Relaxed structures: Pm-3m TmIn3(100) on I4/mmm In(001)

1 cell of TmIn3(100) on 2 of In(001), with [001] along [110]; the film is strained by +2.7% and +2.7% in the plane and −2.3% along its normal. The learned potential PET-MAD placed the film on the substrate, for up to three pairs of terminations. DFT then relaxed up to 6 Å on each side of the interface, with the rest of the substrate held and the rest of the film rigid, and the same atoms of each slab alone.

The interface (19 In and 3 Tm atoms), relaxed in r2SCAN+rVV10:
22
Lattice="3.307 3.307 0 -3.307 3.307 0 0 0 38.4" pbc="T T F"
In -3.306 3.306 7.683
In 0.001 3.306 7.683
In -1.652 4.955 10.041
In 1.654 4.955 10.041
In 0 0 12.397
In 0 3.307 12.397
In -1.649 1.664 14.705
In 1.658 1.664 14.785
In -0.003 0.019 17.065
In -0.002 3.324 17.065
In -1.658 1.673 19.387
Tm 1.649 1.673 19.399
In -0.005 0.02 21.597
In -0.005 3.327 21.597
In -1.658 1.674 23.81
Tm 1.649 1.674 23.788
In -0.005 0.021 26.035
In -0.005 3.328 26.035
Tm 1.648 1.67 28.259
In -1.659 1.671 28.372
In -0.003 0.015 30.66
In -0.004 3.326 30.665

The strained slab of Pm-3m TmIn3(100) alone (9 In and 3 Tm atoms), relaxed in r2SCAN+rVV10:
12
Lattice="3.307 3.307 0 -3.307 3.307 0 0 0 25.6" pbc="T T F"
In -1.66 1.677 7.211
Tm 1.647 1.677 7.397
In -0.007 0.023 9.468
In -0.007 3.33 9.468
In -1.66 1.676 11.716
Tm 1.647 1.676 11.702
In -0.006 0.023 13.921
In -0.006 3.33 13.921
Tm 1.647 1.673 16.145
In -1.66 1.673 16.258
In -0.004 0.018 18.546
In -0.005 3.329 18.551

The interface (19 In and 3 Tm atoms), relaxed in r2SCAN+rVV10:
22
Lattice="3.307 3.307 0 -3.307 3.307 0 0 0 38.4" pbc="T T F"
In -3.306 3.306 7.661
In 0.001 3.306 7.661
In -1.652 4.955 10.019
In 1.654 4.955 10.019
In 0 0 12.376
In 0 3.307 12.376
In -1.614 1.698 14.705
In 1.691 1.697 14.705
In 0.072 3.365 16.975
In -3.234 3.364 17.076
In -1.579 1.725 19.293
In 1.726 1.727 19.293
Tm 0.071 0.074 21.588
In 0.071 3.382 21.645
In -1.582 1.729 23.824
In 1.725 1.729 23.824
Tm 0.072 0.076 26.018
In 0.072 3.383 26.018
In -1.585 1.732 28.294
In 1.724 1.734 28.295
Tm 0.068 0.079 30.452
In 0.069 3.385 30.633

The strained slab of Pm-3m TmIn3(100) alone (9 In and 3 Tm atoms), relaxed in r2SCAN+rVV10:
12
Lattice="3.307 3.307 0 -3.307 3.307 0 0 0 25.6" pbc="T T F"
In -1.573 1.732 7.189
In -1.573 5.037 7.189
Tm -3.228 3.385 9.519
In 0.08 3.385 9.469
In -1.574 1.732 11.721
In 1.733 1.732 11.721
Tm -3.227 3.386 13.935
In 0.08 3.386 13.935
In -1.577 1.735 16.21
In 1.732 1.736 16.212
Tm 0.076 0.082 18.369
In 0.077 3.388 18.55
